Relaxed structures from a DFT study of CH3CHCH3 adsorbed on W(110)

They can include metastable forms and reference structures, such as a clean host or a free molecule. Learned potentials proposed many of the starting structures, and made any amorphous part.

A slab (C3H7W64), relaxed in rev-vdW-DF2 with the first 32 atoms held:
74
Lattice="10.9878 0 0 -3.6626 10.3594 0 0 0 25" pbc="T T F"
W 0 0 6
W 2.747 0 6
W 5.494 0 6
W 8.241 0 6
W -0.916 2.59 6
W 1.831 2.59 6
W 4.578 2.59 6
W 7.325 2.59 6
W -1.831 5.18 6
W 0.916 5.18 6
W 3.663 5.18 6
W 6.41 5.18 6
W -2.747 7.769 6
W 0 7.769 6
W 2.747 7.769 6
W 5.494 7.769 6
W 0.916 1.295 8.243
W 3.663 1.295 8.243
W 6.41 1.295 8.243
W 9.156 1.295 8.243
W 0 3.885 8.243
W 2.747 3.885 8.243
W 5.494 3.885 8.243
W 8.241 3.885 8.243
W -0.916 6.475 8.243
W 1.831 6.475 8.243
W 4.578 6.475 8.243
W 7.325 6.475 8.243
W -1.831 9.064 8.243
W 0.916 9.064 8.243
W 3.663 9.064 8.243
W 6.41 9.064 8.243
W 2.744 0.003 10.486
W 8.241 0.002 10.491
W 1.832 2.592 10.492
W 4.578 2.59 10.48
W 7.327 2.59 10.484
W 10.072 2.587 10.495
W -1.831 5.179 10.488
W 0.907 5.181 10.485
W 3.657 5.188 10.495
W 6.402 5.187 10.485
W -2.745 7.768 10.486
W 0 7.764 10.489
W 2.76 7.765 10.498
W 5.485 7.774 10.498
W -3.663 10.357 10.491
W 1.836 10.358 10.483
W 6.408 1.295 12.634
W 2.74 3.863 12.636
W 5.484 3.868 12.623
W 7.341 6.488 12.637
W 0.868 9.086 12.628
W 6.429 9.077 12.65
W 0.912 1.297 12.666
W 3.662 1.294 12.661
W 9.156 1.3 12.657
W -0.003 3.892 12.662
W 8.238 3.891 12.653
W -0.903 6.482 12.663
W 1.821 6.49 12.693
W 4.572 6.475 12.748
W -1.838 9.07 12.662
W 3.656 9.063 12.715
H 5.222 5.857 14.584
C 3.364 7.195 14.584
H 3.013 9.478 14.625
H 2.324 6.744 14.733
C 4.364 6.263 15.26
C 3.334 8.576 15.256
H 3.898 5.349 15.649
H 4.296 8.83 15.716
H 4.941 6.775 16.044
H 2.539 8.619 16.021

A slab (C3H7W64), relaxed in rev-vdW-DF2 with the first 32 atoms held:
74
Lattice="10.9878 0 0 -3.6626 10.3594 0 0 0 25" pbc="T T F"
W 0 0 6
W 2.747 0 6
W 5.494 0 6
W 8.241 0 6
W -0.916 2.59 6
W 1.831 2.59 6
W 4.578 2.59 6
W 7.325 2.59 6
W -1.831 5.18 6
W 0.916 5.18 6
W 3.663 5.18 6
W 6.41 5.18 6
W -2.747 7.769 6
W 0 7.769 6
W 2.747 7.769 6
W 5.494 7.769 6
W 0.916 1.295 8.243
W 3.663 1.295 8.243
W 6.41 1.295 8.243
W 9.156 1.295 8.243
W 0 3.885 8.243
W 2.747 3.885 8.243
W 5.494 3.885 8.243
W 8.241 3.885 8.243
W -0.916 6.475 8.243
W 1.831 6.475 8.243
W 4.578 6.475 8.243
W 7.325 6.475 8.243
W -1.831 9.064 8.243
W 0.916 9.064 8.243
W 3.663 9.064 8.243
W 6.41 9.064 8.243
W 2.746 0 10.482
W 5.494 0.002 10.486
W 8.239 -0.001 10.492
W 1.823 2.594 10.497
W 4.574 2.599 10.493
W 7.324 2.592 10.486
W 10.066 2.59 10.488
W -1.825 5.17 10.49
W 0.921 5.175 10.495
W 3.671 5.18 10.486
W 6.411 5.179 10.49
W -2.747 7.768 10.487
W 0 7.769 10.478
W 2.748 7.772 10.489
W 5.495 7.771 10.494
W -3.662 10.356 10.487
W 3.679 1.277 12.646
W 9.143 1.299 12.642
W -0.901 6.48 12.642
W 1.84 6.507 12.629
W -1.826 9.058 12.648
W 0.925 1.265 12.657
W 6.41 1.297 12.659
W 0.035 3.906 12.737
W 2.733 3.86 12.71
W 5.48 3.881 12.658
W 8.26 3.879 12.655
W 4.587 6.471 12.659
W 7.33 6.47 12.654
W 0.913 9.073 12.655
W 3.668 9.067 12.66
W 6.404 9.056 12.658
C 1.229 3.644 14.69
H 2.388 3.709 14.699
H 1.238 1.383 14.8
H 1.204 5.76 15.312
C 0.949 2.304 15.386
C 0.819 4.782 15.645
H -0.111 2.214 15.656
H -0.277 4.867 15.717
H 1.558 2.185 16.304
H 1.207 4.59 16.664

A slab (C3H7W64), relaxed in rev-vdW-DF2 with the first 32 atoms held:
74
Lattice="10.9878 0 0 -3.6626 10.3594 0 0 0 25" pbc="T T F"
W 0 0 6
W 2.747 0 6
W 5.494 0 6
W 8.241 0 6
W -0.916 2.59 6
W 1.831 2.59 6
W 4.578 2.59 6
W 7.325 2.59 6
W -1.831 5.18 6
W 0.916 5.18 6
W 3.663 5.18 6
W 6.41 5.18 6
W -2.747 7.769 6
W 0 7.769 6
W 2.747 7.769 6
W 5.494 7.769 6
W 0.916 1.295 8.243
W 3.663 1.295 8.243
W 6.41 1.295 8.243
W 9.156 1.295 8.243
W 0 3.885 8.243
W 2.747 3.885 8.243
W 5.494 3.885 8.243
W 8.241 3.885 8.243
W -0.916 6.475 8.243
W 1.831 6.475 8.243
W 4.578 6.475 8.243
W 7.325 6.475 8.243
W -1.831 9.064 8.243
W 0.916 9.064 8.243
W 3.663 9.064 8.243
W 6.41 9.064 8.243
W 0.001 0 10.482
W 2.746 0.004 10.487
W 5.496 0.001 10.492
W -0.915 2.59 10.478
W 1.831 2.592 10.487
W 4.577 2.589 10.494
W 7.324 2.587 10.489
W 0.909 5.19 10.491
W 3.661 5.18 10.49
W 6.401 5.18 10.485
W 9.151 5.184 10.495
W -2.739 7.765 10.497
W 0.006 7.77 10.488
W 2.748 7.768 10.486
W 5.498 7.761 10.493
W 4.578 10.358 10.486
W 0.911 1.302 12.648
W -0.015 3.88 12.642
W 8.232 3.853 12.629
W 0.93 9.06 12.642
W 6.393 9.082 12.646
W 3.668 1.304 12.658
W 6.404 1.292 12.66
W 9.159 1.287 12.655
W 2.742 3.89 12.654
W 5.485 3.889 12.659
W -0.951 6.454 12.737
W 1.812 6.481 12.655
W 4.592 6.478 12.657
W 7.339 6.499 12.709
W -1.84 9.095 12.656
W 3.662 9.062 12.659
C -2.147 6.716 14.69
H 7.681 6.652 14.699
H -2.154 8.976 14.799
H 8.861 4.6 15.313
C -1.866 8.055 15.385
C -1.739 5.577 15.645
H -0.643 5.489 15.717
H -0.806 8.145 15.656
H -2.476 8.175 16.303
H 8.861 5.771 16.664

A slab (C3H7W64), relaxed in rev-vdW-DF2 with the first 32 atoms held:
74
Lattice="10.9878 0 0 -3.6626 10.3594 0 0 0 25" pbc="T T F"
W 0 0 6
W 2.747 0 6
W 5.494 0 6
W 8.241 0 6
W -0.916 2.59 6
W 1.831 2.59 6
W 4.578 2.59 6
W 7.325 2.59 6
W -1.831 5.18 6
W 0.916 5.18 6
W 3.663 5.18 6
W 6.41 5.18 6
W -2.747 7.769 6
W 0 7.769 6
W 2.747 7.769 6
W 5.494 7.769 6
W 0.916 1.295 8.243
W 3.663 1.295 8.243
W 6.41 1.295 8.243
W 9.156 1.295 8.243
W 0 3.885 8.243
W 2.747 3.885 8.243
W 5.494 3.885 8.243
W 8.241 3.885 8.243
W -0.916 6.475 8.243
W 1.831 6.475 8.243
W 4.578 6.475 8.243
W 7.325 6.475 8.243
W -1.831 9.064 8.243
W 0.916 9.064 8.243
W 3.663 9.064 8.243
W 6.41 9.064 8.243
W 5.488 0.004 10.492
W 1.836 2.587 10.492
W 4.575 2.592 10.489
W 7.326 2.59 10.49
W 10.07 2.591 10.483
W -1.831 5.179 10.49
W 0.918 5.182 10.484
W 3.66 5.182 10.491
W 6.41 5.179 10.497
W -0.006 7.774 10.492
W 2.744 7.772 10.485
W 5.491 7.771 10.491
W 8.238 7.772 10.489
W -3.658 10.356 10.492
W -0.912 10.357 10.489
W 4.577 10.357 10.484
W 0.872 1.326 12.636
W 6.432 1.303 12.64
W 2.742 3.893 12.647
W -0.915 6.451 12.64
W 6.4 9.066 12.647
W 3.65 1.306 12.724
W 9.156 1.293 12.661
W 0.002 3.886 12.661
W 5.497 3.889 12.655
W 8.239 3.886 12.665
W 1.823 6.481 12.663
W 4.573 6.479 12.657
W 7.322 6.47 12.655
W 0.949 9.041 12.669
W -1.846 9.073 12.724
W 3.654 9.07 12.663
H 3.526 1.832 14.649
H -2.382 9.015 14.649
C -0.202 9.856 14.558
H 0.72 9.204 14.745
C 3.767 0.846 15.215
C -1.372 9.117 15.215
H 4.82 0.929 15.513
H -1.099 8.097 15.514
H 3.119 1.016 16.09
H -1.749 9.672 16.089
